Relaxed structures: Os(0001) on CaF2(111) (fluorite structure)

The metal film is strained to fit the substrate, and the learned potential PET-MAD placed it. DFT then relaxed the substrate's upper half and the film's two nearest planes, with the rest of the film rigid.

The substrate's slab alone (21 Ca and 42 F atoms), relaxed in r2SCAN+rVV10:
63
Lattice="-9.5745 3.3167 0 -7.6596 -6.6334 0 0 0 27.8444" pbc="T T F"
F -11.485 -4.422 5.5
F -7.655 -4.422 5.5
F -13.4 -1.105 5.5
F -9.57 -1.105 5.5
F -5.74 -1.105 5.5
F -1.91 -1.105 5.5
F -7.655 2.212 5.5
Ca -9.573 -5.53 6.313
Ca -15.318 -2.213 6.313
Ca -11.488 -2.213 6.313
Ca -7.658 -2.213 6.313
Ca -3.828 -2.213 6.313
Ca -9.573 1.104 6.313
Ca -5.743 1.104 6.313
F -13.402 -3.317 7.116
F -9.572 -3.317 7.116
F -5.742 -3.317 7.116
F -11.487 0 7.116
F -7.657 0 7.116
F -3.827 0 7.116
F -9.572 3.316 7.116
F -9.574 -5.528 8.659
F -15.319 -2.211 8.659
F -11.489 -2.211 8.659
F -7.659 -2.211 8.659
F -3.829 -2.211 8.659
F -9.574 1.105 8.659
F -5.744 1.105 8.659
Ca -13.404 -3.317 9.454
Ca -9.575 -3.317 9.454
Ca -5.745 -3.317 9.454
Ca -11.489 0 9.454
Ca -7.66 0 9.454
Ca -3.83 0 9.454
Ca 0 0 9.454
F -11.489 -4.422 10.252
F -7.66 -4.422 10.252
F -13.404 -1.105 10.252
F -9.575 -1.105 10.252
F -5.745 -1.105 10.252
F -1.915 -1.105 10.252
F -7.66 2.211 10.252
F -13.406 -3.319 11.797
F -9.576 -3.319 11.797
F -5.746 -3.319 11.797
F -11.491 -0.003 11.797
F -7.661 -0.003 11.797
F -3.831 -0.003 11.797
F -0.002 -0.003 11.797
Ca -11.494 -4.424 12.597
Ca -7.664 -4.424 12.597
Ca -13.409 -1.107 12.597
Ca -9.579 -1.107 12.597
Ca -5.749 -1.107 12.597
Ca -1.919 -1.107 12.597
Ca -7.664 2.21 12.597
F -9.578 -5.53 13.413
F -15.323 -2.214 13.413
F -11.493 -2.214 13.413
F -7.663 -2.214 13.413
F -3.833 -2.214 13.413
F -9.578 1.103 13.413
F -5.748 1.103 13.413

The strained film alone (52 Os atoms), relaxed in r2SCAN+rVV10:
52
Lattice="-9.5745 3.3167 0 -7.6596 -6.6334 0 0 0 27.8444" pbc="T T F"
Os -7.271 -4.017 15.871
Os -10.07 -3.762 15.871
Os -12.868 -3.507 15.871
Os -15.667 -3.252 15.871
Os -2.852 -1.976 15.871
Os -5.651 -1.721 15.871
Os -8.449 -1.466 15.871
Os -11.248 -1.211 15.871
Os -14.047 -0.956 15.871
Os -1.232 0.32 15.871
Os -4.03 0.575 15.871
Os -6.829 0.83 15.871
Os -9.628 1.086 15.871
Os -5.945 -4.953 17.913
Os -8.744 -4.698 17.913
Os -11.543 -4.443 17.913
Os -14.341 -4.187 17.913
Os -4.325 -2.657 17.913
Os -7.124 -2.401 17.913
Os -9.922 -2.146 17.913
Os -12.721 -1.891 17.913
Os -2.705 -0.36 17.913
Os -5.503 -0.105 17.913
Os -8.302 0.15 17.913
Os -11.101 0.405 17.913
Os -9.48 2.701 17.913
Os -7.272 -4.018 20.024
Os -10.07 -3.763 20.024
Os -12.869 -3.507 20.024
Os -15.668 -3.252 20.024
Os -2.853 -1.977 20.024
Os -5.651 -1.721 20.024
Os -8.45 -1.466 20.024
Os -11.249 -1.211 20.024
Os -14.047 -0.956 20.024
Os -1.232 0.32 20.024
Os -4.031 0.575 20.024
Os -6.83 0.83 20.024
Os -9.628 1.085 20.024
Os -5.946 -4.953 22.179
Os -8.744 -4.698 22.179
Os -11.543 -4.443 22.179
Os -14.342 -4.188 22.179
Os -4.325 -2.657 22.179
Os -7.124 -2.402 22.179
Os -9.923 -2.147 22.179
Os -12.722 -1.891 22.179
Os -2.705 -0.361 22.179
Os -5.504 -0.106 22.179
Os -8.303 0.15 22.179
Os -11.101 0.405 22.179
Os -9.481 2.701 22.179
